Relaxed surfaces of CuPd2Li2In3Ti3 (I-4m2)

Miller indices refer to the conventional cell with roughly a = 4.4 Å, c = 18.6 Å. A slab's termination, or an adsorbate's site, needn't be the most stable one. Unless it was free, the lattice is the bulk crystal's, which may come from another functional.

A (110) slab (8 Cu, 24 In, 16 Li, 16 Pd and 24 Ti atoms), relaxed in r2SCAN:
88
Lattice="6.1783 0 0 0 19.0306 0 0 0 27.0566" pbc="T T F"
Li 3.253 12.982 6.676
Li 6.098 15.728 6.765
Cu 0.215 0.061 7.487
Pd 3.234 15.833 7.542
Pd 5.964 12.654 7.557
In 4.648 4.82 8.671
In 1.756 1.714 8.783
In 1.424 7.891 8.835
In 4.463 10.827 8.794
In 1.54 14.215 8.757
In 4.729 17.62 8.831
Ti 1.563 4.839 8.945
Ti 4.635 14.239 8.905
Ti 4.898 1.552 9.018
Ti 4.353 7.958 9.008
Ti 1.582 10.838 8.96
Ti 1.53 17.628 8.97
Cu 3.151 0.089 10.401
Pd 0.012 3.237 10.446
Cu 6.115 9.434 10.428
Li 6.158 12.535 10.363
Pd 3.029 12.596 10.432
Pd 0.066 15.895 10.412
Li 3.103 15.915 10.375
Li 3.182 3.231 10.467
Pd 3.085 6.308 10.523
Li 6.092 6.345 10.507
Ti 4.58 10.939 11.943
Ti 1.545 14.249 11.893
In 4.639 14.248 11.905
In 1.608 17.601 11.947
Ti 4.69 17.591 11.907
Ti 1.572 1.514 11.973
In 4.672 1.511 12.012
Ti 1.515 8.006 12.034
In 1.485 10.928 11.976
In 1.537 4.755 12.076
Ti 4.635 4.763 12.083
In 4.603 8.021 12.057
Li 3.064 12.634 13.447
Li 0.023 15.893 13.425
Cu 0.047 0.002 13.501
Pd 6.159 12.63 13.485
Pd 3.116 15.896 13.451
Li 0.025 3.119 13.61
Pd 3.109 3.115 13.572
Li 3.066 6.378 13.631
Pd 6.152 6.381 13.605
Cu 3.042 9.517 13.556
In 4.596 11.026 15.044
In 1.552 14.271 14.981
Ti 4.633 14.278 14.973
Ti 1.574 17.521 15.023
In 4.664 17.536 15
In 1.604 1.413 15.08
Ti 4.687 1.424 15.114
In 1.481 8.086 15.109
Ti 4.577 8.076 15.15
Ti 1.517 11.029 15.084
Ti 1.544 4.734 15.164
In 4.628 4.733 15.152
Pd 0.004 15.823 16.533
Li 3.175 15.86 16.55
Pd 0.06 3.081 16.625
Pd 3.023 6.38 16.645
Li 6.086 12.747 16.59
Pd 3.077 12.752 16.61
Cu 3.152 18.949 16.628
Li 3.109 3.019 16.693
Li 6.165 6.4 16.682
Cu 6.116 9.604 16.656
Ti 4.369 11.067 18.038
Ti 4.915 17.473 18.048
Ti 1.508 1.323 18.096
Ti 1.559 8.113 18.086
Ti 1.526 14.355 18.112
Ti 4.633 4.724 18.151
In 4.539 8.105 18.225
In 1.665 17.406 18.222
In 4.805 1.311 18.263
In 1.549 4.7 18.299
In 1.333 11.229 18.273
In 4.619 14.335 18.385
Pd 3.303 3.138 19.5
Pd 6.034 6.318 19.515
Cu 2.874 9.576 19.569
Li 3.17 6.212 20.292
Li 6.014 3.466 20.381
